Relaxed surfaces of Al3MgGeN5 (P21)

Miller indices refer to the conventional cell with roughly a = 6.4 Å, b = 5.1 Å, c = 13.7 Å, beta = 96.7°. A slab's termination, or an adsorbate's site, needn't be the most stable one. Unless it was free, the lattice is the bulk crystal's, which may come from another functional.

A (001) slab (12 Al, 4 Ge, 4 Mg and 20 N atoms), relaxed in r2SCAN with the first 15 atoms held:
40
Lattice="5.0573 0 0 0 6.3471 0 0 0 26.1746" pbc="T T F"
Al 5.056 0.017 10.768
N 1.91 3.186 10.761
Al 5.051 3.158 10.777
N 1.914 6.333 10.807
N 4.42 0.103 12.543
N 4.419 3.076 12.548
Al 2.532 0.013 12.585
Al 2.53 3.167 12.567
Ge 0.015 1.589 13.447
N 1.878 1.594 13.364
N 2.066 4.76 13.529
Mg 5.017 4.763 13.523
Mg 2.49 1.589 15.321
N 4.594 1.586 15.261
Ge 2.531 4.759 15.357
Mg 2.581 3.175 7.171
N 4.57 3.179 7.228
N 4.399 6.344 7.351
Ge 2.667 0.002 7.59
Al 5.031 1.643 8.045
N 1.878 1.512 8.144
Al 5.03 4.706 8.06
N 1.876 4.838 8.141
N 4.451 1.589 9.896
N 4.445 4.759 9.946
Al 2.55 1.59 9.963
Al 2.544 4.758 9.952
N 4.393 4.76 15.471
Al 0.018 3.187 16.193
Al 0.018 6.333 16.192
N 1.889 3.284 16.263
N 1.889 6.237 16.26
N 4.394 0.081 17.996
N 4.394 3.093 17.997
Al 2.497 3.255 18.11
Al 2.497 6.265 18.109
Ge 0.124 1.587 18.553
N 1.863 1.587 18.736
Mg 0.051 4.761 18.976
N 2.049 4.761 18.994

A (10-2) slab (36 Al, 12 Ge, 12 Mg and 60 N atoms), relaxed in r2SCAN:
120
Lattice="5.0573 0 0 0 17.5491 0 0 0 29.2153" pbc="T T F"
Mg 2.553 4.345 7.151
N 4.552 4.434 7.194
N 4.415 7.496 7.733
N 1.863 2.629 7.851
Al 0.109 2.924 7.963
Al 2.649 7.459 7.982
N 4.409 10.567 8.221
Ge 5.035 5.841 8.252
N 1.861 5.878 8.355
Al 2.661 10.518 8.473
Mg 2.539 13.72 8.669
N 4.55 13.712 8.709
N 1.891 8.885 8.815
Al 5.034 8.928 8.769
Al 5.027 12.003 9.222
N 4.393 16.794 9.222
N 1.87 11.921 9.325
Al 2.621 16.819 9.427
N 4.387 2.26 9.493
Ge 2.527 2.371 9.509
Ge 5.011 15.128 9.73
N 1.84 15.234 9.853
N 4.416 5.609 10.039
Al 2.53 5.488 10.123
N 1.873 0.746 10.155
Al 5.051 0.665 10.217
N 4.439 8.591 10.62
N 2.066 3.76 10.749
Al 2.536 8.576 10.651
Mg 5.008 3.79 10.768
N 4.403 11.612 11.018
Ge 2.555 11.691 11.079
Al 5.04 6.912 11.233
N 1.905 6.896 11.272
N 4.395 14.97 11.514
N 1.885 10.038 11.624
Al 2.525 14.824 11.601
Al 5.047 10.006 11.712
Mg 2.487 0.433 12.112
N 4.594 0.463 12.094
N 2.049 13.086 12.204
Mg 5.005 13.146 12.216
Al 2.527 3.511 12.584
N 4.413 3.491 12.689
Al 5.042 16.252 12.699
N 1.87 16.141 12.779
N 4.434 6.581 13.011
Al 2.52 6.57 13.052
Ge 0.008 1.853 13.261
N 1.869 1.923 13.336
Mg 2.484 9.73 13.56
N 4.588 9.725 13.556
N 1.908 4.904 13.69
Al 5.052 4.919 13.74
Al 2.517 12.838 14.043
N 1.885 7.9 14.226
Al 5.053 7.97 14.161
N 4.397 12.784 14.155
N 4.385 15.82 14.42
Ge 2.524 15.92 14.504
Ge 5.053 11.143 14.712
N 1.857 11.244 14.795
N 4.414 1.615 14.989
Al 2.524 1.544 15.054
N 1.869 14.28 15.06
Al 5.045 14.226 15.172
Al 2.524 4.596 15.475
N 4.436 4.611 15.525
N 2.06 17.339 15.659
Mg 5.013 17.333 15.655
N 4.398 7.591 15.879
Ge 2.537 7.662 15.954
N 1.905 2.933 16.205
Al 5.049 2.944 16.164
N 4.398 10.923 16.436
N 1.885 6.023 16.527
Al 2.513 10.811 16.516
Al 5.056 6.004 16.632
Mg 2.476 13.918 17
N 4.578 13.978 17.012
N 2.065 9.052 17.121
Mg 5.016 9.082 17.103
Al 2.518 17.058 17.503
Al 5.053 12.239 17.614
N 4.413 17.026 17.591
N 1.866 12.094 17.701
N 4.434 2.618 17.943
Al 2.512 2.602 17.982
Ge 0.026 15.372 18.137
N 1.874 15.451 18.197
Mg 2.48 5.724 18.447
N 4.594 5.754 18.466
Al 0.007 0.938 18.565
N 1.91 0.923 18.595
Al 2.522 8.85 18.999
Al 0.001 4.027 19.092
N 4.401 8.768 19.06
N 1.888 3.905 19.176
N 4.368 11.829 19.362
Ge 2.482 11.935 19.485
Ge 5.055 7.144 19.707
N 1.858 7.254 19.723
Al 0.092 10.244 19.788
N 4.399 15.143 19.891
N 1.864 10.27 19.993
Al 2.498 15.061 19.993
Al 2.506 0.587 20.446
N 4.42 0.629 20.4
Mg 0.011 13.344 20.546
N 2.022 13.352 20.506
Al 0.133 16.546 20.743
N 4.39 3.637 20.86
Ge 2.507 3.674 20.963
N 1.881 16.497 20.995
Al 0.12 2.055 21.233
Al 2.637 6.59 21.252
N 4.391 6.885 21.364
N 1.886 2.018 21.482
N 2.023 5.081 22.021
Mg 0.025 5.17 22.064

A (100) slab (24 Al, 8 Ge, 8 Mg and 40 N atoms), relaxed in r2SCAN with the first 31 atoms held:
80
Lattice="5.0573 0 0 0 13.6789 0 0 0 26.5052" pbc="T T F"
Al 0.003 9.156 10.942
Al 2.528 7.35 11.148
N 4.443 7.392 11.175
Ge 0.015 3.85 11.576
N 1.878 3.933 11.572
Mg 2.49 1.989 11.794
N 4.594 2.048 11.784
Ge 0.003 12.094 12.21
N 1.863 12.223 12.193
Mg 2.488 10.273 12.419
N 4.594 10.279 12.421
Al 5.051 6.685 12.825
N 4.419 4.916 12.949
N 1.91 6.703 12.851
Al 2.53 4.908 13.041
Al 5.052 1.262 13.464
N 1.876 1.238 13.597
N 4.404 13.177 13.559
Al 2.524 13.153 13.692
Al 0.001 9.508 14.115
N 1.89 9.499 14.208
Al 2.522 7.73 14.331
N 4.439 7.712 14.306
N 2.066 4.136 14.735
Mg 5.017 4.143 14.738
Ge 2.531 2.321 14.946
N 4.392 2.192 14.963
N 2.065 12.367 15.372
Mg 5.019 12.426 15.363
N 4.407 10.482 15.585
Ge 2.544 10.565 15.581
N 4.38 12.427 7.192
N 1.838 0.524 7.256
Al 0.058 0.342 7.382
Al 2.659 12.604 7.535
N 1.882 8.756 7.858
N 4.416 6.949 8.084
Al 0.1 8.58 8.062
Al 2.647 7.145 8.253
Mg 5.055 3.429 8.429
N 2.018 3.403 8.476
N 4.376 1.51 8.619
Ge 2.49 1.658 8.581
N 2.06 11.637 9.041
Mg 5.021 11.664 8.952
Ge 2.54 9.857 9.218
N 4.403 9.744 9.263
N 1.901 6.274 9.689
Al 5.048 6.277 9.718
Al 2.521 4.477 9.877
N 4.409 4.556 9.994
N 1.881 0.834 10.184
Al 5.055 0.907 10.32
Al 2.526 12.797 10.524
N 4.415 12.818 10.62
N 1.897 9.111 10.818
Al 0.001 7.043 15.974
N 1.916 7.012 15.971
Al 2.537 5.236 16.209
N 4.425 5.317 16.328
N 1.87 1.58 16.521
Al 5.046 1.671 16.68
Al 2.504 13.525 16.855
N 4.38 13.602 16.993
N 1.89 9.862 17.174
Al 0.001 9.891 17.263
Al 2.52 8.126 17.429
N 4.431 8.128 17.45
Ge 5.037 4.494 17.939
N 1.869 4.614 17.914
Mg 2.53 2.679 18.108
N 4.546 2.774 18.059
Ge 0.128 12.611 18.285
N 1.849 12.918 18.481
Mg 2.539 11.042 18.739
N 4.552 10.996 18.684
Al 0.12 7.228 18.872
Al 2.632 5.822 19.065
N 1.884 7.45 19.05
N 4.404 5.644 19.293

A (10-1) slab (24 Al, 8 Ge, 8 Mg and 40 N atoms), relaxed in r2SCAN with the first 28 atoms held:
80
Lattice="5.0573 0 0 0 14.3964 0 0 0 26.3762" pbc="T T F"
N 4.407 9.263 11.349
Ge 2.544 9.34 11.382
Al 5.052 14.201 11.396
N 1.876 14.12 11.504
Al 2.528 6.291 11.979
N 4.443 6.318 12.022
N 2.065 11.051 11.984
Mg 5.019 11.108 12.001
N 4.419 3.315 12.532
N 1.891 7.996 12.485
Al 2.53 3.267 12.611
Al 0.003 8.005 12.584
Ge 2.531 0.107 13.192
N 1.91 4.965 13.226
Al 5.051 4.959 13.196
N 4.392 14.38 13.15
N 2.066 1.832 13.797
Mg 5.017 1.836 13.802
Al 2.524 11.451 13.795
N 4.405 11.443 13.928
N 1.877 13.153 14.274
Mg 2.488 8.363 14.401
N 4.594 8.367 14.406
Al 5.053 13.144 14.408
Al 2.522 5.24 15.007
N 4.439 5.234 14.977
Ge 0.003 10.091 15.011
N 1.863 10.215 15.053
N 4.387 2.177 7.21
Ge 2.676 2.355 7.496
Mg 0.005 3.975 7.797
N 2.011 3.954 7.863
N 4.403 13.541 7.912
Al 2.635 13.616 8.075
N 1.858 0.86 8.186
Al 5.035 0.843 8.313
Mg 2.544 10.464 8.445
N 4.557 10.473 8.475
Ge 5.017 12.15 8.971
N 1.848 12.298 9.043
N 4.413 7.321 9.058
Al 2.654 7.36 9.309
Al 5.027 9.025 9.53
Al 2.533 4.311 9.625
N 1.873 8.978 9.646
N 4.417 4.315 9.717
Mg 2.484 1.211 10.243
N 4.609 1.242 10.2
N 1.891 5.969 10.213
Al 5.041 6.022 10.217
N 4.407 12.594 10.705
Ge 0.011 2.959 10.812
Al 2.537 12.482 10.834
N 1.878 3.044 10.87
Al 2.535 2.186 15.592
Al 0.015 6.954 15.569
N 4.427 2.174 15.731
N 1.893 6.859 15.668
Al 0.018 3.882 16.149
N 1.925 3.87 16.177
N 4.572 13.537 16.206
Mg 2.496 13.397 16.284
N 4.373 10.479 16.724
Ge 0.025 0.798 16.827
N 1.883 0.899 16.819
Al 2.478 10.418 16.914
Al 0.139 12.065 17.163
N 4.392 7.191 17.345
Ge 2.504 7.301 17.417
N 1.847 12.012 17.55
N 2.023 8.944 17.926
Al 2.522 4.246 18.021
N 4.44 4.208 17.999
Mg 0.018 9.027 17.962
Al 0.127 5.856 18.263
Al 2.633 1.4 18.412
N 4.416 1.169 18.528
N 1.893 5.911 18.492
Al 0.141 2.768 18.884
N 1.899 2.868 19.12

A (102) slab (36 Al, 12 Ge, 12 Mg and 60 N atoms), relaxed in r2SCAN with the first 44 atoms held:
120
Lattice="5.0573 0 0 0 19.7113 0 0 0 27.4523" pbc="T T F"
Al 2.528 6.112 11.543
N 4.443 6.161 11.536
Mg 5.019 12.709 11.535
N 2.065 12.67 11.58
N 2.066 1.337 11.98
Mg 5.017 1.344 11.978
Al 2.524 14.485 11.96
N 4.405 14.604 12.022
Al 2.532 3.147 12.399
N 4.42 3.242 12.431
Al 0.001 9.668 12.443
N 1.89 9.721 12.519
Al 5.052 18.027 12.842
Ge 2.544 11.418 12.893
N 4.407 11.357 12.949
N 1.876 18.093 12.96
Ge 2.531 0.077 13.304
N 1.91 6.703 13.265
Al 5.051 6.673 13.257
N 4.392 19.7 13.399
N 1.863 15.124 13.603
Al 2.522 8.44 13.746
N 4.439 8.41 13.738
Ge 0.003 15.036 13.699
N 4.404 16.731 14.043
Ge 0.015 3.695 14.11
N 1.878 3.756 14.053
Al 2.524 16.798 14.161
N 4.419 5.392 14.483
Al 2.53 5.445 14.56
N 1.891 11.871 14.571
Al 0.003 11.966 14.604
N 1.877 0.509 14.98
Al 5.053 0.628 15.043
Mg 2.488 13.769 15.024
N 4.594 13.775 15.022
N 4.594 2.443 15.423
Mg 2.49 2.404 15.468
N 1.914 8.952 15.467
Al 5.056 9.001 15.46
Al 2.528 10.71 15.917
N 4.443 10.759 15.911
Mg 5.019 17.308 15.91
N 2.065 17.268 15.955
N 2.019 8.088 7.216
Mg 0.021 8.159 7.153
N 4.392 9.951 7.635
N 2.015 16.445 7.642
Mg 0.013 16.515 7.599
Al 2.637 9.681 7.785
N 4.389 18.316 8.05
N 1.88 5.116 8.115
Al 2.635 18.042 8.208
Al 0.115 5.164 8.38
Ge 2.504 6.82 8.435
N 4.388 6.783 8.533
N 1.863 13.476 8.561
Al 0.088 13.49 8.75
Ge 2.49 15.177 8.863
N 1.875 2.173 9.037
N 4.374 15.117 8.981
Al 0.119 2.166 9.183
Ge 5.056 10.421 9.246
N 1.859 10.532 9.22
Al 2.504 3.85 9.338
N 4.418 3.842 9.396
N 1.862 18.892 9.644
N 4.399 12.119 9.661
Al 2.521 12.205 9.741
Ge 5.057 18.806 9.655
N 4.4 0.797 10.081
Al 2.519 0.87 10.14
N 1.892 7.26 10.185
Al 0.005 7.405 10.235
N 4.597 9.194 10.649
N 1.876 15.605 10.602
Mg 2.483 9.161 10.665
Al 5.052 15.774 10.671
N 4.596 17.578 11.045
N 1.918 4.377 11.108
Mg 2.477 17.517 11.096
Al 0.02 4.426 11.158
Mg 5.009 5.952 16.343
Al 2.534 19.068 16.325
N 2.07 5.92 16.358
N 4.406 19.215 16.387
Al 2.53 7.715 16.776
N 4.419 7.862 16.824
Al 0.002 14.27 16.791
N 1.895 14.306 16.898
Al 5.048 2.893 17.27
N 1.87 2.985 17.348
N 4.414 15.939 17.319
Ge 2.556 16.012 17.26
N 1.899 11.284 17.618
Al 5.046 11.249 17.66
N 4.386 4.573 17.787
Ge 2.525 4.687 17.76
N 1.845 19.69 18.012
Al 2.526 12.998 18.138
N 4.437 12.979 18.077
Ge 5.015 19.599 18.137
Al 2.619 1.607 18.252
N 4.394 1.605 18.433
N 1.857 8.345 18.483
Ge 5.029 8.303 18.575
Al 2.628 9.973 18.662
N 4.404 10.015 18.898
N 1.883 16.444 18.986
Al 5.033 16.572 19.054
Al 0.104 5.434 19.219
N 4.554 18.328 19.337
N 1.86 5.166 19.367
Mg 2.541 18.322 19.377
Al 0.115 13.742 19.629
N 4.543 7.029 19.785
N 1.878 13.475 19.806
Mg 2.545 6.957 19.854
Al 2.642 15.09 20.015
N 4.403 15.25 20.231

A (10-3) slab (36 Al, 12 Ge, 12 Mg and 60 N atoms), relaxed in r2SCAN:
120
Lattice="5.0573 0 0 0 22.1191 0 0 0 25.876" pbc="T T F"
Mg 2.539 8.535 7.119
N 4.541 8.602 7.164
N 1.855 6.706 7.42
Mg 2.551 16.978 7.518
Al 0.102 6.963 7.599
N 4.55 17.053 7.587
N 1.863 15.141 7.772
Al 0.109 15.398 7.952
N 4.377 3.047 8.078
Al 2.609 2.976 8.23
N 4.391 11.481 8.345
N 1.854 1.352 8.389
Al 0.081 1.496 8.503
Ge 5.017 9.756 8.493
Al 2.618 11.449 8.549
N 1.844 9.807 8.62
N 4.412 19.916 8.836
N 4.385 5.98 8.949
Ge 5.037 18.178 8.938
Ge 2.52 6.053 8.967
N 1.863 18.194 9.04
Al 2.638 19.829 9.066
N 1.871 4.323 9.24
Al 5.043 4.264 9.298
N 4.388 14.378 9.273
Ge 2.527 14.485 9.318
Al 5.052 12.654 9.618
N 1.875 12.75 9.568
Al 2.516 0.639 9.958
N 4.421 0.636 9.973
Al 2.519 8.981 10.238
N 4.4 9.157 10.18
N 1.901 20.995 10.237
Al 5.053 20.993 10.222
N 2.064 7.149 10.473
Mg 4.998 7.208 10.533
N 4.419 17.542 10.627
Al 2.53 17.4 10.671
N 2.067 15.565 10.843
Mg 5.01 15.59 10.856
Mg 2.473 3.629 11.111
N 4.595 3.619 11.107
N 1.889 1.68 11.418
Al 5.055 1.779 11.384
Mg 2.488 11.976 11.402
N 4.597 12.015 11.393
Al 5.044 10.157 11.623
N 1.874 10.033 11.675
Al 2.533 20.299 11.912
N 4.44 20.305 11.91
N 1.911 18.503 12.121
Al 5.047 18.527 12.098
Al 2.514 6.535 12.223
N 4.397 6.457 12.346
Ge 5.053 4.74 12.555
N 4.416 14.849 12.647
Al 2.529 14.894 12.566
N 1.859 4.819 12.663
Ge 0.01 13.114 12.834
N 1.872 13.172 12.915
N 4.401 1.015 12.961
Ge 2.539 1.072 13.042
N 4.387 9.367 13.213
N 1.888 21.457 13.229
Ge 2.524 9.447 13.321
Al 0 21.412 13.31
N 1.868 7.73 13.53
Al 5.043 7.651 13.653
Al 2.519 17.779 13.778
N 4.439 17.803 13.755
Al 0.004 16.007 13.964
N 1.912 16.001 13.966
N 4.403 4.154 14.201
Al 2.515 4.03 14.253
N 2.068 2.172 14.483
Mg 5.017 2.21 14.474
Al 2.527 12.408 14.492
N 4.418 12.506 14.458
N 2.067 10.568 14.769
Mg 5.002 10.558 14.765
Mg 2.481 20.716 15.02
N 4.596 20.741 15.033
N 1.891 18.764 15.249
Al 0.001 18.906 15.205
Mg 2.469 6.979 15.343
N 4.593 7.038 15.403
Al 5.048 5.205 15.638
N 4.429 15.311 15.639
N 1.871 5.03 15.696
Al 2.525 15.313 15.654
Al 5.045 13.548 15.918
N 1.892 13.551 15.903
N 4.404 1.437 16.308
Al 2.524 1.533 16.258
Al 2.514 9.923 16.578
N 4.4 9.864 16.636
Ge 5.055 21.821 16.558
N 1.86 21.928 16.603
Al 0.109 16.477 16.81
N 4.391 18.112 16.836
Ge 5.048 8.134 16.909
N 1.856 8.207 16.927
Ge 2.508 18.128 16.938
N 1.884 16.39 17.04
Al 0.089 2.738 17.327
N 4.372 4.38 17.256
Ge 2.488 4.431 17.383
Al 2.61 12.691 17.373
N 1.862 2.706 17.531
N 4.383 12.835 17.487
Al 0.081 11.211 17.646
N 1.848 11.14 17.798
Al 2.638 20.908 17.924
N 4.391 21.165 18.104
Al 2.63 7.224 18.277
N 2.022 19.253 18.289
Mg 0.023 19.328 18.358
N 4.384 7.481 18.456
N 2.013 5.585 18.712
Mg 0.01 5.652 18.757
